Relaxed structures: Fm-3m NbN(100) on I4/mmm Sr4As2O(001)

5 cells of NbN(100) on 2 of Sr4As2O(001), with [031] along [1-10]; the film is strained by −1.7% and −1.7% in the plane and +0.9% along its normal. The learned potential PET-MAD placed the film on the substrate, for up to three pairs of terminations. DFT then relaxed up to 6 Å on each side of the interface, with the rest of the substrate held and the rest of the film rigid, and the same atoms of each slab alone.

The interface (12 As, 30 N, 30 Nb, 6 O and 24 Sr atoms), relaxed in r2SCAN+rVV10:
102
Lattice="4.8388 4.8388 0 -4.8388 4.8388 0 0 0 50.4" pbc="T T F"
Sr 0.001 0.007 7.332
Sr 0.001 4.846 7.332
As 2.416 2.415 7.866
As 2.416 7.254 7.866
O 0 4.838 9.936
O 0 9.676 9.936
Sr -0.003 2.42 10.065
Sr -2.421 4.838 10.062
Sr 2.418 4.838 10.062
Sr -0.003 7.259 10.065
As -2.419 2.419 12.321
As 2.419 2.419 12.321
Sr 0 0 12.931
Sr 0 4.839 12.931
Sr -2.419 2.419 15.433
Sr 2.419 2.419 15.433
As 0 0 16.043
As 0 4.839 16.043
O -2.419 2.419 18.257
Sr 0 2.419 18.257
O 2.419 2.419 18.257
Sr -2.419 4.839 18.257
Sr 2.419 4.839 18.257
Sr 0 7.258 18.257
As 0 0 20.472
As 0 4.839 20.472
Sr -2.419 2.419 21.082
Sr 2.419 2.419 21.082
Sr 0 0 23.584
Sr 0 4.839 23.584
As -2.419 2.419 24.194
As 2.419 2.419 24.194
O -4.83 4.846 26.349
Sr -0.003 7.259 26.268
Sr -2.419 4.834 26.374
O -0.007 4.832 26.354
Sr 2.421 4.844 26.408
Sr 0.006 2.419 26.515
As 2.311 7.22 28.653
As -2.306 7.303 28.655
Sr -0.064 5.088 29.098
Sr 0.066 9.427 29.111
N 1.326 1.816 31.639
N -0.486 5.688 31.596
N 0.346 8.723 31.609
N -1.486 2.927 31.714
N 2.352 4.791 31.738
Nb 1.422 6.822 31.907
Nb -1.579 7.592 31.85
Nb -2.493 4.794 31.983
Nb -0.63 1.018 32.075
Nb 0.488 3.731 32.064
Nb -0.587 5.82 33.868
Nb 0.448 8.595 33.877
Nb 1.397 1.927 33.963
Nb -1.543 2.811 34.017
Nb 2.343 4.804 33.986
N -2.487 4.792 34.137
N -1.509 7.739 34.132
N -0.507 0.862 34.195
N 0.366 3.863 34.182
N 1.358 6.695 34.189
N 1.411 2.041 36.225
N -0.69 5.763 36.184
N 0.46 8.536 36.197
N -1.524 2.837 36.347
N 2.491 4.797 36.263
Nb 0.445 3.988 36.447
Nb -2.635 4.846 36.44
Nb -1.465 7.724 36.443
Nb -0.366 0.869 36.454
Nb 1.318 6.55 36.452
N -0.551 0.912 38.557
Nb 1.385 1.881 38.556
Nb -1.519 2.848 38.556
N 0.417 3.815 38.557
N -2.487 4.783 38.557
Nb 2.352 4.784 38.556
Nb -0.551 5.752 38.556
N 1.384 6.718 38.557
N -1.519 7.686 38.557
Nb 0.417 8.655 38.556
N 1.39 1.884 40.728
N -1.514 2.852 40.728
N 2.357 4.787 40.728
N -0.546 5.755 40.728
N 0.422 8.658 40.728
Nb -0.547 0.917 40.935
Nb 0.42 3.82 40.935
Nb -2.483 4.788 40.935
Nb 1.388 6.723 40.935
Nb -1.515 7.691 40.935
Nb 1.389 1.879 42.865
Nb -1.514 2.847 42.865
Nb 2.357 4.783 42.865
Nb -0.546 5.75 42.865
Nb 0.422 8.654 42.865
N -0.545 0.912 43.159
N 0.423 3.815 43.159
N -2.481 4.783 43.159
N 1.391 6.719 43.159
N -1.513 7.686 43.159

The strained slab of Fm-3m NbN(100) alone (30 N and 30 Nb atoms), relaxed in r2SCAN+rVV10:
60
Lattice="4.8388 4.8388 0 -4.8388 4.8388 0 0 0 25.6" pbc="T T F"
N 1.389 1.845 6.899
N -1.509 2.813 6.943
N 2.365 4.75 6.898
N -0.544 5.712 6.906
N 0.43 8.614 6.91
Nb -0.538 0.871 7.292
Nb 0.432 3.782 7.292
Nb -2.481 4.752 7.293
Nb 1.391 6.676 7.293
Nb -1.513 7.65 7.269
Nb 1.392 1.846 9.232
Nb 2.366 4.749 9.231
Nb -0.549 5.706 9.234
Nb 0.434 8.61 9.234
Nb -1.512 2.806 9.27
N -0.539 0.868 9.484
N 0.429 3.778 9.485
N -2.479 4.747 9.486
N 1.387 6.677 9.484
N -1.506 7.648 9.452
N 1.39 1.914 11.477
N 2.432 4.759 11.482
N -0.611 5.711 11.501
N 0.439 8.55 11.511
N -1.512 2.808 11.601
Nb -0.443 0.854 11.824
Nb 0.46 3.867 11.825
Nb -2.559 4.792 11.822
Nb 1.359 6.589 11.821
Nb -1.514 7.671 11.817
N -0.556 0.819 13.922
Nb 1.38 1.788 13.922
Nb -1.523 2.756 13.922
N 0.412 3.723 13.922
N -2.491 4.69 13.922
Nb 2.348 4.692 13.922
Nb -0.555 5.659 13.922
N 1.38 6.626 13.922
N -1.524 7.594 13.922
Nb 0.412 8.563 13.922
N 1.385 1.791 16.093
N -1.518 2.759 16.093
N 2.353 4.695 16.093
N -0.55 5.663 16.093
N 0.417 8.566 16.093
Nb -0.552 0.824 16.301
Nb 0.416 3.728 16.301
Nb -2.488 4.695 16.301
Nb 1.384 6.631 16.301
Nb -1.52 7.599 16.301
Nb 1.385 1.787 18.231
Nb -1.518 2.755 18.231
Nb 2.353 4.69 18.231
Nb -0.551 5.658 18.231
Nb 0.417 8.561 18.231
N -0.549 0.82 18.524
N 0.418 3.723 18.524
N -2.485 4.691 18.524
N 1.386 6.626 18.524
N -1.517 7.594 18.524
